Relaxed structures from a DFT study of CH3C(O)NCH2 adsorbed on Rh(111)

They can include metastable forms and reference structures, such as a clean host or a free molecule. Learned potentials proposed many of the starting structures, and made any amorphous part.

A slab (C3H5NORh64), relaxed in rev-vdW-DF2 with the first 32 atoms held:
74
Lattice="10.7803 0 0 -5.3901 9.336 0 0 0 25" pbc="T T F"
Rh 0 1.556 6
Rh 2.695 1.556 6
Rh 5.39 1.556 6
Rh 8.085 1.556 6
Rh -1.347 3.89 6
Rh 1.347 3.89 6
Rh 4.043 3.89 6
Rh 6.738 3.89 6
Rh -2.695 6.224 6
Rh 0 6.224 6
Rh 2.695 6.224 6
Rh 5.39 6.224 6
Rh -4.043 8.558 6
Rh -1.348 8.558 6
Rh 1.348 8.558 6
Rh 4.043 8.558 6
Rh 1.347 0.778 8.2
Rh 4.043 0.778 8.2
Rh 6.738 0.778 8.2
Rh 9.433 0.778 8.2
Rh 0 3.112 8.2
Rh 2.695 3.112 8.2
Rh 5.39 3.112 8.2
Rh 8.085 3.112 8.2
Rh -1.347 5.446 8.2
Rh 1.347 5.446 8.2
Rh 4.043 5.446 8.2
Rh 6.738 5.446 8.2
Rh -2.695 7.78 8.2
Rh 0 7.78 8.2
Rh 2.695 7.78 8.2
Rh 5.39 7.78 8.2
Rh 0.001 0.006 10.364
Rh 2.694 0.013 10.374
Rh 5.387 0.022 10.383
Rh 8.08 0.009 10.364
Rh -1.35 2.338 10.368
Rh 1.352 2.334 10.373
Rh 4.034 2.335 10.355
Rh 6.73 2.344 10.376
Rh 0.001 4.668 10.36
Rh 2.71 4.66 10.383
Rh 5.389 4.665 10.379
Rh 8.069 4.664 10.39
Rh -4.046 7.008 10.365
Rh -1.353 7.011 10.36
Rh 1.346 7.007 10.366
Rh 4.043 7.004 10.363
Rh 8.098 1.547 12.528
Rh -0.014 1.558 12.534
Rh -1.338 3.9 12.527
Rh 1.321 3.911 12.523
Rh -2.694 6.24 12.524
Rh -0.003 6.232 12.528
Rh 2.691 6.232 12.53
Rh 5.379 6.254 12.529
Rh -1.347 8.542 12.524
Rh -4.053 8.561 12.532
Rh 1.342 8.565 12.531
Rh 4.032 8.561 12.529
Rh 2.65 1.539 12.639
Rh 5.372 1.554 12.568
Rh 4.016 3.889 12.568
Rh 6.776 3.916 12.606
N 4.57 2.65 14.213
C 3.35 1.949 14.563
O 6.501 3.774 14.697
H 3.536 1.001 15.09
H 2.625 2.589 15.091
C 5.463 3.179 15.102
C 5.205 3.05 16.57
H 5.136 1.988 16.849
H 4.242 3.518 16.825
H 6.013 3.531 17.13

A slab (C3H5NORh64), relaxed in rev-vdW-DF2 with the first 32 atoms held:
74
Lattice="10.7803 0 0 -5.3901 9.336 0 0 0 25" pbc="T T F"
Rh 0 1.556 6
Rh 2.695 1.556 6
Rh 5.39 1.556 6
Rh 8.085 1.556 6
Rh -1.347 3.89 6
Rh 1.347 3.89 6
Rh 4.043 3.89 6
Rh 6.738 3.89 6
Rh -2.695 6.224 6
Rh 0 6.224 6
Rh 2.695 6.224 6
Rh 5.39 6.224 6
Rh -4.043 8.558 6
Rh -1.348 8.558 6
Rh 1.348 8.558 6
Rh 4.043 8.558 6
Rh 1.347 0.778 8.2
Rh 4.043 0.778 8.2
Rh 6.738 0.778 8.2
Rh 9.433 0.778 8.2
Rh 0 3.112 8.2
Rh 2.695 3.112 8.2
Rh 5.39 3.112 8.2
Rh 8.085 3.112 8.2
Rh -1.347 5.446 8.2
Rh 1.347 5.446 8.2
Rh 4.043 5.446 8.2
Rh 6.738 5.446 8.2
Rh -2.695 7.78 8.2
Rh 0 7.78 8.2
Rh 2.695 7.78 8.2
Rh 5.39 7.78 8.2
Rh 0 0.003 10.374
Rh 2.683 0.018 10.39
Rh 5.376 0.001 10.356
Rh 8.085 0 10.364
Rh -1.343 2.338 10.368
Rh 1.357 2.331 10.384
Rh 4.033 2.322 10.36
Rh 6.731 2.339 10.362
Rh -0.002 4.669 10.359
Rh 2.697 4.665 10.352
Rh 5.387 4.669 10.372
Rh 8.076 4.679 10.36
Rh -1.372 7.016 10.366
Rh 1.347 7.002 10.356
Rh 4.049 6.998 10.389
Rh 6.707 7 10.42
Rh 5.415 1.534 12.512
Rh -0.001 1.566 12.544
Rh 8.09 1.556 12.526
Rh -1.358 3.902 12.529
Rh 1.294 3.922 12.514
Rh 4.028 3.893 12.466
Rh 6.77 3.878 12.514
Rh -2.698 6.232 12.539
Rh -0.029 6.245 12.524
Rh 2.642 6.255 12.512
Rh -4.05 8.592 12.55
Rh -1.357 8.578 12.538
Rh 1.334 8.564 12.526
Rh 4.031 8.569 12.536
Rh 5.366 6.193 12.678
Rh 2.718 1.625 12.765
N 3.904 3.732 14.418
C 3.209 2.5 14.673
O 5.034 5.698 14.733
H 3.838 1.744 15.172
H 2.245 2.646 15.187
C 4.438 4.657 15.201
C 4.392 4.505 16.695
H 3.531 3.901 17.01
H 5.311 4.003 17.035
H 4.352 5.496 17.163
